Relaxed structures from a DFT study of a free-standing 1.82 nm thick (110) film of NiAl (Pm-3m); 9 atomic layers, with 8.6 N atoms/nm² adsorbed in an ordered layer on the top face

They can include metastable forms, forms that only their symmetry keeps from distorting, and reference structures, such as a clean host or a free molecule. Many lattices were held, and may come from another functional.

A film (9 Al, 1 N and 9 Ni atoms), relaxed in PBEsol:
19
Lattice="2.8616 0 0 0 4.0469 0 0 0 31.2" pbc="T T F"
Al 1.427 2.029 7.457
Ni 2.857 0.006 7.647
Ni 2.857 2.026 9.583
Al 1.427 4.046 9.562
Al 1.426 1.995 11.596
Ni 2.857 4.022 11.579
Ni 2.857 1.945 13.618
Al 1.426 3.975 13.616
Al 1.425 1.937 15.646
Ni 2.856 3.961 15.642
Ni 2.856 1.934 17.679
Al 1.425 3.948 17.662
Al 1.425 1.867 19.704
Ni 2.856 3.883 19.682
Ni 2.856 1.851 21.745
Al 1.425 3.883 21.671
Ni 2.856 4.04 23.735
Al 1.425 1.866 23.846
N 1.425 3.49 24.75

A film (9 Al, 1 N and 9 Ni atoms), relaxed in PBEsol:
19
Lattice="2.8616 0 0 0 4.0469 0 0 0 31.2" pbc="T T F"
Al 1.429 2.016 7.448
Ni 2.86 4.039 7.638
Ni 2.86 2.018 9.574
Al 1.429 4.043 9.553
Ni 2.859 0.006 11.569
Al 1.429 2.026 11.587
Ni 2.858 2.017 13.609
Al 1.428 4.037 13.603
Al 1.426 1.979 15.633
Ni 2.857 3.995 15.63
Al 1.425 3.988 17.643
Ni 2.856 1.968 17.662
Ni 2.855 3.987 19.64
Al 1.424 1.933 19.705
Al 1.422 3.86 21.63
Ni 2.853 1.844 21.781
Ni 2.852 3.86 23.5
Al 1.42 1.977 24.126
N 2.851 1.087 24.744

A film (9 Al, 1 N and 9 Ni atoms), relaxed in PBEsol:
19
Lattice="2.8616 0 0 0 4.0469 0 0 0 31.2" pbc="T T F"
Al 1.43 2.039 7.421
Ni 2.861 0.016 7.611
Al 1.43 0.009 9.525
Ni 2.861 2.034 9.545
Ni 2.861 4.041 11.538
Al 1.43 2.021 11.559
Ni 2.861 2.02 13.583
Al 1.43 4.044 13.573
Ni 2.861 0.003 15.603
Al 1.43 2.017 15.605
Ni 2.861 1.962 17.631
Al 1.43 3.99 17.62
Ni 2.861 3.925 19.616
Al 1.43 1.933 19.681
Al 1.43 4.022 21.606
Ni 2.861 1.984 21.759
Ni 2.861 3.997 23.479
Al 1.43 1.831 24.105
N 2.861 2.721 24.722

A film (9 Al, 1 N and 9 Ni atoms), relaxed in r2SCAN:
19
Lattice="2.8616 0 0 0 4.0469 0 0 0 31.2" pbc="T T F"
Al 1.43 2.028 7.44
Ni 2.861 0.006 7.619
Al 1.43 4.044 9.529
Ni 2.861 2.022 9.555
Ni 2.861 4.026 11.543
Al 1.43 2.005 11.563
Ni 2.861 2 13.584
Al 1.43 4.025 13.578
Al 1.43 2 15.602
Ni 2.861 4.033 15.607
Ni 2.861 1.958 17.631
Al 1.43 3.986 17.618
Ni 2.861 3.944 19.613
Al 1.43 1.953 19.676
Al 1.43 0.005 21.601
Ni 2.861 2.015 21.751
Ni 2.861 4.021 23.472
Al 1.43 1.857 24.093
N 2.861 2.727 24.707
